Relaxed structures from a DFT study of Ir(C2H4)Cl2 adsorbed on Ir(111)

They can include metastable forms and reference structures, such as a clean host or a free molecule. Learned potentials proposed many of the starting structures, and made any amorphous part.

A slab (C2Cl2H4Ir97), relaxed in rev-vdW-DF2 with the first 64 atoms held:
105
Lattice="10.9144 0 0 -5.4572 9.4522 0 0 0 30" pbc="T T F"
Ir 1.364 0.788 6
Ir 4.093 0.788 6
Ir 6.822 0.788 6
Ir 9.55 0.788 6
Ir 0 3.151 6
Ir 2.729 3.151 6
Ir 5.457 3.151 6
Ir 8.186 3.151 6
Ir -1.364 5.514 6
Ir 1.364 5.514 6
Ir 4.093 5.514 6
Ir 6.822 5.514 6
Ir -2.729 7.877 6
Ir 0 7.877 6
Ir 2.729 7.877 6
Ir 5.457 7.877 6
Ir 0 0 8.228
Ir 2.729 0 8.228
Ir 5.457 0 8.228
Ir 8.186 0 8.228
Ir -1.364 2.363 8.228
Ir 1.364 2.363 8.228
Ir 4.093 2.363 8.228
Ir 6.822 2.363 8.228
Ir -2.729 4.726 8.228
Ir 0 4.726 8.228
Ir 2.729 4.726 8.228
Ir 5.457 4.726 8.228
Ir -4.093 7.089 8.228
Ir -1.364 7.089 8.228
Ir 1.364 7.089 8.228
Ir 4.093 7.089 8.228
Ir 0 1.575 10.456
Ir 2.729 1.575 10.456
Ir 5.457 1.575 10.456
Ir 8.186 1.575 10.456
Ir -1.364 3.938 10.456
Ir 1.364 3.938 10.456
Ir 4.093 3.938 10.456
Ir 6.822 3.938 10.456
Ir -2.729 6.301 10.456
Ir 0 6.301 10.456
Ir 2.729 6.301 10.456
Ir 5.457 6.301 10.456
Ir -4.093 8.665 10.456
Ir -1.364 8.665 10.456
Ir 1.364 8.665 10.456
Ir 4.093 8.665 10.456
Ir 1.364 0.788 12.684
Ir 4.093 0.788 12.684
Ir 6.822 0.788 12.684
Ir 9.55 0.788 12.684
Ir 0 3.151 12.684
Ir 2.729 3.151 12.684
Ir 5.457 3.151 12.684
Ir 8.186 3.151 12.684
Ir -1.364 5.514 12.684
Ir 1.364 5.514 12.684
Ir 4.093 5.514 12.684
Ir 6.822 5.514 12.684
Ir -2.729 7.877 12.684
Ir 0 7.877 12.684
Ir 2.729 7.877 12.684
Ir 5.457 7.877 12.684
Ir 9.528 2.346 14.926
Ir 1.366 2.379 14.926
Ir 4.096 2.356 14.892
Ir 6.817 2.35 14.929
Ir -2.727 4.724 14.892
Ir 0 4.724 14.891
Ir 2.728 4.724 14.894
Ir 5.464 4.722 14.89
Ir -4.081 7.092 14.889
Ir 1.366 7.089 14.893
Ir 4.083 7.072 14.925
Ir -5.454 9.449 14.891
Ir -2.713 9.447 14.902
Ir 2.724 9.448 14.927
Ir 0 9.45 14.886
Ir -1.333 7.09 14.951
Ir 0.022 1.555 17.08
Ir 2.722 1.568 17.076
Ir 5.439 1.64 17.105
Ir -1.382 3.93 17.07
Ir 1.373 3.879 17.096
Ir 4.132 3.927 17.065
Ir 6.834 3.97 17.08
Ir -2.729 6.303 17.085
Ir -0.033 6.291 17.095
Ir 2.793 6.305 17.092
Ir 5.493 6.297 17.081
Ir 1.435 8.621 17.091
Ir 4.15 8.648 17.075
Ir -4.071 8.656 17.08
Ir 8.215 1.572 17.171
Ir -1.376 8.665 17.165
Cl 1.364 5.5 19.024
Ir 5.721 0.112 19.073
Cl 7.793 1.333 19.556
H -1.124 7.617 20.353
H -2.06 9.197 20.418
C -1.086 8.704 20.467
C -0.006 9.318 21.167
H 5.315 0.84 21.645
H 0.801 8.709 21.584

A slab (C2Cl2H4Ir97), relaxed in rev-vdW-DF2 with the first 64 atoms held:
105
Lattice="10.9144 0 0 -5.4572 9.4522 0 0 0 30" pbc="T T F"
Ir 1.364 0.788 6
Ir 4.093 0.788 6
Ir 6.822 0.788 6
Ir 9.55 0.788 6
Ir 0 3.151 6
Ir 2.729 3.151 6
Ir 5.457 3.151 6
Ir 8.186 3.151 6
Ir -1.364 5.514 6
Ir 1.364 5.514 6
Ir 4.093 5.514 6
Ir 6.822 5.514 6
Ir -2.729 7.877 6
Ir 0 7.877 6
Ir 2.729 7.877 6
Ir 5.457 7.877 6
Ir 0 0 8.228
Ir 2.729 0 8.228
Ir 5.457 0 8.228
Ir 8.186 0 8.228
Ir -1.364 2.363 8.228
Ir 1.364 2.363 8.228
Ir 4.093 2.363 8.228
Ir 6.822 2.363 8.228
Ir -2.729 4.726 8.228
Ir 0 4.726 8.228
Ir 2.729 4.726 8.228
Ir 5.457 4.726 8.228
Ir -4.093 7.089 8.228
Ir -1.364 7.089 8.228
Ir 1.364 7.089 8.228
Ir 4.093 7.089 8.228
Ir 0 1.575 10.456
Ir 2.729 1.575 10.456
Ir 5.457 1.575 10.456
Ir 8.186 1.575 10.456
Ir -1.364 3.938 10.456
Ir 1.364 3.938 10.456
Ir 4.093 3.938 10.456
Ir 6.822 3.938 10.456
Ir -2.729 6.301 10.456
Ir 0 6.301 10.456
Ir 2.729 6.301 10.456
Ir 5.457 6.301 10.456
Ir -4.093 8.665 10.456
Ir -1.364 8.665 10.456
Ir 1.364 8.665 10.456
Ir 4.093 8.665 10.456
Ir 1.364 0.788 12.684
Ir 4.093 0.788 12.684
Ir 6.822 0.788 12.684
Ir 9.55 0.788 12.684
Ir 0 3.151 12.684
Ir 2.729 3.151 12.684
Ir 5.457 3.151 12.684
Ir 8.186 3.151 12.684
Ir -1.364 5.514 12.684
Ir 1.364 5.514 12.684
Ir 4.093 5.514 12.684
Ir 6.822 5.514 12.684
Ir -2.729 7.877 12.684
Ir 0 7.877 12.684
Ir 2.729 7.877 12.684
Ir 5.457 7.877 12.684
Ir 4.086 2.349 14.919
Ir -1.358 2.357 14.893
Ir 1.375 2.351 14.916
Ir 6.823 2.355 14.888
Ir -2.724 4.735 14.909
Ir 0.001 4.723 14.893
Ir 2.735 4.719 14.891
Ir 5.465 4.725 14.894
Ir -4.075 7.093 14.929
Ir -1.366 7.091 14.93
Ir 1.367 7.087 14.894
Ir 4.101 7.088 14.896
Ir -2.73 9.448 14.928
Ir -0.015 9.44 14.912
Ir 2.731 9.445 14.9
Ir -5.451 9.45 14.889
Ir -0.01 1.56 17.073
Ir 2.732 1.614 17.128
Ir 5.498 1.571 17.072
Ir 8.199 1.565 17.078
Ir -1.339 3.898 17.071
Ir 6.82 3.903 17.069
Ir 1.366 3.957 17.072
Ir 4.117 3.954 17.073
Ir -2.724 6.247 17.119
Ir 0.043 6.284 17.073
Ir 2.742 6.295 17.081
Ir 5.439 6.291 17.078
Ir -1.322 8.654 17.146
Ir 1.384 8.658 17.08
Ir 4.111 8.652 17.079
Ir -4.097 8.654 17.16
Ir -2.628 8.615 19.44
Cl 2.743 1.468 19.509
Cl -2.702 6.303 19.51
H 5.228 0.099 20.342
H -0.213 7.709 20.324
C -0.772 8.623 20.543
C -1.856 8.605 21.453
H 3.315 0.068 21.977
H -2.122 7.675 21.962

A slab (C2Cl2H4Ir97), relaxed in rev-vdW-DF2 with the first 64 atoms held:
105
Lattice="10.9144 0 0 -5.4572 9.4522 0 0 0 30" pbc="T T F"
Ir 1.364 0.788 6
Ir 4.093 0.788 6
Ir 6.822 0.788 6
Ir 9.55 0.788 6
Ir 0 3.151 6
Ir 2.729 3.151 6
Ir 5.457 3.151 6
Ir 8.186 3.151 6
Ir -1.364 5.514 6
Ir 1.364 5.514 6
Ir 4.093 5.514 6
Ir 6.822 5.514 6
Ir -2.729 7.877 6
Ir 0 7.877 6
Ir 2.729 7.877 6
Ir 5.457 7.877 6
Ir 0 0 8.228
Ir 2.729 0 8.228
Ir 5.457 0 8.228
Ir 8.186 0 8.228
Ir -1.364 2.363 8.228
Ir 1.364 2.363 8.228
Ir 4.093 2.363 8.228
Ir 6.822 2.363 8.228
Ir -2.729 4.726 8.228
Ir 0 4.726 8.228
Ir 2.729 4.726 8.228
Ir 5.457 4.726 8.228
Ir -4.093 7.089 8.228
Ir -1.364 7.089 8.228
Ir 1.364 7.089 8.228
Ir 4.093 7.089 8.228
Ir 0 1.575 10.456
Ir 2.729 1.575 10.456
Ir 5.457 1.575 10.456
Ir 8.186 1.575 10.456
Ir -1.364 3.938 10.456
Ir 1.364 3.938 10.456
Ir 4.093 3.938 10.456
Ir 6.822 3.938 10.456
Ir -2.729 6.301 10.456
Ir 0 6.301 10.456
Ir 2.729 6.301 10.456
Ir 5.457 6.301 10.456
Ir -4.093 8.665 10.456
Ir -1.364 8.665 10.456
Ir 1.364 8.665 10.456
Ir 4.093 8.665 10.456
Ir 1.364 0.788 12.684
Ir 4.093 0.788 12.684
Ir 6.822 0.788 12.684
Ir 9.55 0.788 12.684
Ir 0 3.151 12.684
Ir 2.729 3.151 12.684
Ir 5.457 3.151 12.684
Ir 8.186 3.151 12.684
Ir -1.364 5.514 12.684
Ir 1.364 5.514 12.684
Ir 4.093 5.514 12.684
Ir 6.822 5.514 12.684
Ir -2.729 7.877 12.684
Ir 0 7.877 12.684
Ir 2.729 7.877 12.684
Ir 5.457 7.877 12.684
Ir 8.181 0.002 14.893
Ir -1.366 2.373 14.894
Ir 1.371 2.358 14.898
Ir 4.101 2.36 14.888
Ir 6.829 2.381 14.927
Ir -2.72 4.731 14.902
Ir -0.003 4.729 14.904
Ir 2.734 4.727 14.895
Ir 5.481 4.72 14.924
Ir -4.085 7.083 14.893
Ir -1.356 7.095 14.936
Ir 1.358 7.082 14.892
Ir 4.096 7.082 14.896
Ir -2.714 9.446 14.913
Ir -0.004 9.446 14.921
Ir -5.454 9.45 14.891
Ir 8.205 1.544 17.07
Ir 0.002 1.557 17.071
Ir 2.727 1.597 17.073
Ir 5.475 1.585 17.068
Ir -1.275 3.86 17.124
Ir 1.417 3.927 17.081
Ir 4.094 3.936 17.078
Ir 2.723 6.297 17.077
Ir 5.444 6.319 17.072
Ir -2.748 6.388 17.117
Ir 1.391 8.644 17.072
Ir -4.115 8.658 17.065
Ir 4.094 8.66 17.076
Ir 6.817 3.934 17.169
Ir 0 6.274 17.163
Ir -1.35 8.697 17.159
Ir -1.607 5.309 19.089
Cl 7.196 4.182 19.545
Cl -1.493 8.955 19.48
H 0.807 5.16 20.302
H 0.15 6.878 20.438
C -0.061 5.806 20.46
C -1.192 5.313 21.174
H -1.199 4.296 21.575
H -1.869 6.015 21.673

A slab (C2Cl2H4Ir97), relaxed in rev-vdW-DF2 with the first 64 atoms held:
105
Lattice="10.9144 0 0 -5.4572 9.4522 0 0 0 30" pbc="T T F"
Ir 1.364 0.788 6
Ir 4.093 0.788 6
Ir 6.822 0.788 6
Ir 9.55 0.788 6
Ir 0 3.151 6
Ir 2.729 3.151 6
Ir 5.457 3.151 6
Ir 8.186 3.151 6
Ir -1.364 5.514 6
Ir 1.364 5.514 6
Ir 4.093 5.514 6
Ir 6.822 5.514 6
Ir -2.729 7.877 6
Ir 0 7.877 6
Ir 2.729 7.877 6
Ir 5.457 7.877 6
Ir 0 0 8.228
Ir 2.729 0 8.228
Ir 5.457 0 8.228
Ir 8.186 0 8.228
Ir -1.364 2.363 8.228
Ir 1.364 2.363 8.228
Ir 4.093 2.363 8.228
Ir 6.822 2.363 8.228
Ir -2.729 4.726 8.228
Ir 0 4.726 8.228
Ir 2.729 4.726 8.228
Ir 5.457 4.726 8.228
Ir -4.093 7.089 8.228
Ir -1.364 7.089 8.228
Ir 1.364 7.089 8.228
Ir 4.093 7.089 8.228
Ir 0 1.575 10.456
Ir 2.729 1.575 10.456
Ir 5.457 1.575 10.456
Ir 8.186 1.575 10.456
Ir -1.364 3.938 10.456
Ir 1.364 3.938 10.456
Ir 4.093 3.938 10.456
Ir 6.822 3.938 10.456
Ir -2.729 6.301 10.456
Ir 0 6.301 10.456
Ir 2.729 6.301 10.456
Ir 5.457 6.301 10.456
Ir -4.093 8.665 10.456
Ir -1.364 8.665 10.456
Ir 1.364 8.665 10.456
Ir 4.093 8.665 10.456
Ir 1.364 0.788 12.684
Ir 4.093 0.788 12.684
Ir 6.822 0.788 12.684
Ir 9.55 0.788 12.684
Ir 0 3.151 12.684
Ir 2.729 3.151 12.684
Ir 5.457 3.151 12.684
Ir 8.186 3.151 12.684
Ir -1.364 5.514 12.684
Ir 1.364 5.514 12.684
Ir 4.093 5.514 12.684
Ir 6.822 5.514 12.684
Ir -2.729 7.877 12.684
Ir 0 7.877 12.684
Ir 2.729 7.877 12.684
Ir 5.457 7.877 12.684
Ir 0.007 0.017 14.916
Ir 2.731 0.013 14.917
Ir 8.192 0 14.891
Ir -1.352 2.365 14.93
Ir 1.37 2.366 14.929
Ir 4.085 2.358 14.912
Ir 6.826 2.363 14.892
Ir -2.715 4.72 14.913
Ir 0.003 4.71 14.926
Ir 2.729 4.718 14.892
Ir 5.456 4.722 14.89
Ir -4.091 7.094 14.889
Ir -1.36 7.082 14.897
Ir 1.368 7.082 14.892
Ir 4.092 7.087 14.898
Ir 0 9.45 14.894
Ir -0.008 1.543 17.144
Ir 8.173 1.548 17.071
Ir 2.782 1.552 17.132
Ir 5.494 1.567 17.071
Ir 6.792 3.937 17.072
Ir -1.396 3.966 17.123
Ir 4.105 3.952 17.07
Ir -2.742 6.324 17.071
Ir 0.021 6.318 17.076
Ir 2.73 6.293 17.081
Ir 5.459 6.297 17.078
Ir -4.093 8.635 17.071
Ir -1.337 8.635 17.075
Ir 1.376 8.657 17.081
Ir 4.096 8.652 17.079
Ir 1.375 3.95 17.158
Ir 0.625 2.684 19.43
Cl 2.672 1.615 19.516
Cl -1.336 3.912 19.513
H 0.232 0.132 20.307
H 9.542 1.04 20.301
C -0.301 1.063 20.519
C 0.224 2.002 21.438
H 1.162 1.789 21.958
H -0.448 2.69 21.957

A slab (C2Cl2H4Ir97), relaxed in rev-vdW-DF2 with the first 64 atoms held:
105
Lattice="10.9144 0 0 -5.4572 9.4522 0 0 0 30" pbc="T T F"
Ir 1.364 0.788 6
Ir 4.093 0.788 6
Ir 6.822 0.788 6
Ir 9.55 0.788 6
Ir 0 3.151 6
Ir 2.729 3.151 6
Ir 5.457 3.151 6
Ir 8.186 3.151 6
Ir -1.364 5.514 6
Ir 1.364 5.514 6
Ir 4.093 5.514 6
Ir 6.822 5.514 6
Ir -2.729 7.877 6
Ir 0 7.877 6
Ir 2.729 7.877 6
Ir 5.457 7.877 6
Ir 0 0 8.228
Ir 2.729 0 8.228
Ir 5.457 0 8.228
Ir 8.186 0 8.228
Ir -1.364 2.363 8.228
Ir 1.364 2.363 8.228
Ir 4.093 2.363 8.228
Ir 6.822 2.363 8.228
Ir -2.729 4.726 8.228
Ir 0 4.726 8.228
Ir 2.729 4.726 8.228
Ir 5.457 4.726 8.228
Ir -4.093 7.089 8.228
Ir -1.364 7.089 8.228
Ir 1.364 7.089 8.228
Ir 4.093 7.089 8.228
Ir 0 1.575 10.456
Ir 2.729 1.575 10.456
Ir 5.457 1.575 10.456
Ir 8.186 1.575 10.456
Ir -1.364 3.938 10.456
Ir 1.364 3.938 10.456
Ir 4.093 3.938 10.456
Ir 6.822 3.938 10.456
Ir -2.729 6.301 10.456
Ir 0 6.301 10.456
Ir 2.729 6.301 10.456
Ir 5.457 6.301 10.456
Ir -4.093 8.665 10.456
Ir -1.364 8.665 10.456
Ir 1.364 8.665 10.456
Ir 4.093 8.665 10.456
Ir 1.364 0.788 12.684
Ir 4.093 0.788 12.684
Ir 6.822 0.788 12.684
Ir 9.55 0.788 12.684
Ir 0 3.151 12.684
Ir 2.729 3.151 12.684
Ir 5.457 3.151 12.684
Ir 8.186 3.151 12.684
Ir -1.364 5.514 12.684
Ir 1.364 5.514 12.684
Ir 4.093 5.514 12.684
Ir 6.822 5.514 12.684
Ir -2.729 7.877 12.684
Ir 0 7.877 12.684
Ir 2.729 7.877 12.684
Ir 5.457 7.877 12.684
Ir 0.012 0.013 14.925
Ir 2.729 0.005 14.922
Ir -1.353 2.37 14.89
Ir 1.377 2.366 14.888
Ir 4.086 2.38 14.911
Ir 6.818 2.365 14.888
Ir -2.725 4.726 14.895
Ir 0.03 4.717 14.927
Ir 2.724 4.715 14.934
Ir 5.451 4.722 14.894
Ir -4.092 7.107 14.917
Ir -1.361 7.087 14.897
Ir 1.365 7.078 14.896
Ir 4.092 7.086 14.89
Ir 2.732 9.447 14.89
Ir 0.003 9.451 14.892
Ir 2.824 1.517 17.109
Ir -0.055 1.565 17.107
Ir 5.486 1.569 17.071
Ir 8.192 1.57 17.067
Ir -1.387 3.946 17.072
Ir 6.834 3.933 17.071
Ir -2.715 6.278 17.075
Ir -0.022 6.286 17.111
Ir 2.759 6.319 17.095
Ir 5.458 6.287 17.062
Ir -1.338 8.647 17.069
Ir 1.373 8.696 17.108
Ir 4.086 8.662 17.066
Ir 4.133 3.949 17.181
Ir -4.091 8.631 17.154
Ir 1.358 3.913 17.258
H 1.356 7.077 18.121
Ir 1.42 2.018 19.123
C 2.117 3.923 19.2
C 3.603 4.013 19.247
Cl -4.159 9.022 19.512
H 4.099 3.144 19.702
H 3.963 4.94 19.718
H 1.568 4.624 19.846
Cl 1.31 2.143 21.405
